Relaxed structures: R-3m LaCuO2(01-12) on P63/mmc YCuO2(11-22)

3 cells of LaCuO2(01-12) on 1 of YCuO2(11-22), with [01-1-1] along [1-100]; the film is strained by +3.4% and +0.7% in the plane and −1.8% along its normal. The learned potential PET-MAD placed the film on the substrate, for up to three pairs of terminations. DFT then relaxed up to 6 Å on each side of the interface, with the rest of the substrate held and the rest of the film rigid, and the same atoms of each slab alone.

The interface (40 Cu, 18 La, 80 O and 22 Y atoms), relaxed in r2SCAN+rVV10:
160
Lattice="6.0948 0 0 0 11.8803 0 0 0 50.4" pbc="T T F"
O 0.979 6.693 7.374
Cu 1.133 8.359 7.957
O 1.173 10.129 8.348
Y 5.937 5.588 8.605
Y 3.039 11.124 8.686
O 4.909 0.304 8.989
O 3.962 6.238 8.959
Cu 3.879 7.962 9.398
Cu 4.952 2.003 9.535
O 5.035 3.776 9.891
O 4.029 9.686 9.916
Y 6.091 10.678 10.122
Y 3.103 4.872 10.352
O 1.004 5.669 10.512
O 2.049 11.663 10.536
Cu 1.038 7.432 11.021
Cu 2.096 1.5 11.086
O 2.066 3.236 11.576
O 1.016 9.149 11.599
Y 0.016 4.115 11.88
Y 3.045 10.121 11.934
O 4.107 5.165 12.246
O 5.08 11.089 12.212
Cu 5.071 0.938 12.739
Cu 4.087 6.889 12.778
O 5.079 2.67 13.282
O 4.063 8.61 13.282
Y 3.047 3.648 13.585
Y 0 9.588 13.585
O 1.016 4.626 13.889
O 2.032 10.566 13.889
Cu 2.032 0.417 14.426
Cu 1.016 6.357 14.426
O 2.032 2.148 14.963
O 1.016 8.089 14.963
Y 0 3.127 15.266
Y 3.047 9.067 15.266
O 4.063 4.105 15.569
O 5.079 10.045 15.569
Cu 4.063 5.836 16.106
Cu 5.079 11.776 16.106
O 5.079 1.627 16.643
O 4.063 7.568 16.643
Y 3.047 2.606 16.946
Y 0 8.546 16.946
O 1.016 3.584 17.25
O 2.032 9.524 17.25
Cu 1.016 5.315 17.787
Cu 2.032 11.255 17.787
O 2.032 1.106 18.323
O 1.016 7.046 18.323
Y 0 2.085 18.627
Y 3.047 8.025 18.627
O 4.063 3.063 18.93
O 5.079 9.003 18.93
Cu 4.063 4.794 19.467
Cu 5.079 10.734 19.467
O 5.079 0.585 20.004
O 4.063 6.525 20.004
Y 3.047 1.563 20.307
Y 0 7.503 20.307
O 1.017 2.52 20.62
O 2.033 8.459 20.609
Cu 1.006 4.245 21.154
Cu 2.033 10.168 21.164
O 0.981 5.976 21.638
O 2.026 0.024 21.657
Y 6.093 1.055 22.001
Y 3.033 6.925 21.975
O 4.053 1.975 22.316
O 5.045 7.98 22.287
Cu 4.001 3.708 22.841
Cu 5.091 9.679 22.938
O 4.003 5.426 23.398
O 5.125 11.444 23.47
Y 3.027 0.356 23.573
Y 6.051 6.404 23.668
O 1.151 1.528 23.909
O 1.994 7.381 23.893
Cu 2.03 9.142 24.248
Cu 1.111 3.304 24.305
O 2.118 10.793 24.943
O 0.99 4.976 24.961
Y 3.002 6.01 25.365
Y 0.168 11.879 25.364
O 5.031 6.98 25.584
Cu 5.341 8.74 26.012
O 5.326 1.582 26.543
Cu 3.649 1.072 26.791
O 5.933 10.27 26.779
O 2.224 7.673 26.9
O 1.929 0.557 27.041
O 2.366 4.689 27.191
La 1.993 10.056 27.427
La 1.068 2.691 27.483
La 0.446 6.26 27.499
Cu 3.919 4.452 28.008
Cu 3.677 7.607 28.005
O 5.646 4.233 28.423
O 5.311 7.833 28.678
O 1.402 10.295 29.847
O 1.297 2.253 29.894
O 1.292 6.238 29.962
Cu 3.006 2.24 30.529
Cu 3.022 6.222 30.526
Cu 3.055 10.301 30.587
La 0.036 0.311 30.682
La 0.021 4.314 30.707
La 0.088 8.232 30.662
O 4.683 2.2 31.224
O 4.735 10.3 31.24
O 4.679 6.21 31.295
O 6.094 0.294 33.069
O 6.094 4.254 33.069
O 6.094 8.214 33.069
Cu 1.704 0.313 33.676
La 4.755 2.292 33.679
Cu 1.704 4.273 33.676
La 4.755 6.252 33.679
Cu 1.704 8.233 33.676
La 4.755 10.212 33.679
O 3.407 0.328 34.289
O 3.407 4.288 34.289
O 3.407 8.248 34.289
O 4.873 2.274 36.101
O 4.873 6.234 36.101
O 4.873 10.194 36.101
La 3.534 0.312 36.712
Cu 0.484 2.293 36.709
La 3.534 4.272 36.712
Cu 0.484 6.253 36.709
La 3.534 8.232 36.712
Cu 0.484 10.213 36.709
O 2.186 2.308 37.322
O 2.186 6.268 37.322
O 2.186 10.228 37.322
O 3.567 0.32 39.124
O 3.567 4.28 39.124
O 3.567 8.24 39.124
Cu 5.266 0.316 39.724
La 2.251 2.299 39.746
Cu 5.266 4.276 39.724
La 2.251 6.259 39.746
Cu 5.266 8.236 39.724
La 2.251 10.219 39.746
O 0.868 0.318 40.346
O 0.868 4.278 40.346
O 0.868 8.238 40.346
O 2.284 2.298 42.134
O 2.284 6.258 42.134
O 2.284 10.218 42.134
Cu 4.028 2.295 42.583
Cu 4.028 6.255 42.583
Cu 4.028 10.216 42.583
La 0.819 0.318 42.674
La 0.819 4.278 42.674
La 0.819 8.239 42.674
O 5.74 2.303 43.089
O 5.74 6.263 43.089
O 5.74 10.223 43.089

The strained slab of R-3m LaCuO2(01-12) alone (18 Cu, 18 La and 36 O atoms), relaxed in r2SCAN+rVV10:
72
Lattice="6.0948 0 0 0 11.8803 0 0 0 28.8" pbc="T T F"
O 2.469 0.296 6.47
O 2.469 4.257 6.471
O 2.468 8.217 6.47
La 1.294 2.278 6.921
La 1.294 6.238 6.921
La 1.294 10.198 6.921
Cu 4.176 0.297 6.979
Cu 4.176 4.257 6.979
Cu 4.176 8.217 6.979
O 5.913 0.298 7.431
O 5.913 4.257 7.431
O 5.912 8.217 7.431
O 1.24 2.277 9.248
O 1.24 6.238 9.248
O 1.24 10.198 9.248
La 5.944 0.298 9.841
La 5.944 4.258 9.841
La 5.943 8.218 9.841
Cu 2.934 2.278 9.856
Cu 2.934 6.238 9.856
Cu 2.934 10.198 9.856
O 4.623 2.278 10.458
O 4.623 6.238 10.458
O 4.623 10.198 10.458
O 6.018 0.289 12.274
O 6.018 4.249 12.274
O 6.018 8.209 12.274
Cu 1.629 0.308 12.881
La 4.679 2.287 12.884
Cu 1.629 4.268 12.881
La 4.679 6.247 12.884
Cu 1.629 8.228 12.881
La 4.679 10.207 12.884
O 3.331 0.323 13.494
O 3.331 4.283 13.494
O 3.331 8.243 13.494
O 4.797 2.269 15.306
O 4.797 6.229 15.306
O 4.797 10.189 15.306
La 3.458 0.307 15.917
Cu 0.408 2.288 15.914
La 3.458 4.267 15.917
Cu 0.408 6.248 15.914
La 3.458 8.227 15.917
Cu 0.408 10.208 15.914
O 2.111 2.303 16.527
O 2.111 6.263 16.527
O 2.111 10.223 16.527
O 3.491 0.315 18.329
O 3.491 4.275 18.329
O 3.491 8.235 18.329
Cu 5.19 0.311 18.928
Cu 5.19 4.271 18.928
Cu 5.19 8.231 18.928
La 2.175 2.294 18.951
La 2.175 6.254 18.951
La 2.175 10.214 18.951
O 0.792 0.312 19.551
O 0.792 4.272 19.551
O 0.792 8.232 19.551
O 2.208 2.293 21.339
O 2.208 6.253 21.339
O 2.208 10.213 21.339
Cu 3.952 2.29 21.788
Cu 3.952 6.25 21.788
Cu 3.952 10.21 21.788
La 0.743 0.313 21.879
La 0.743 4.273 21.879
La 0.743 8.233 21.879
O 5.664 2.298 22.294
O 5.664 6.258 22.294
O 5.664 10.218 22.294
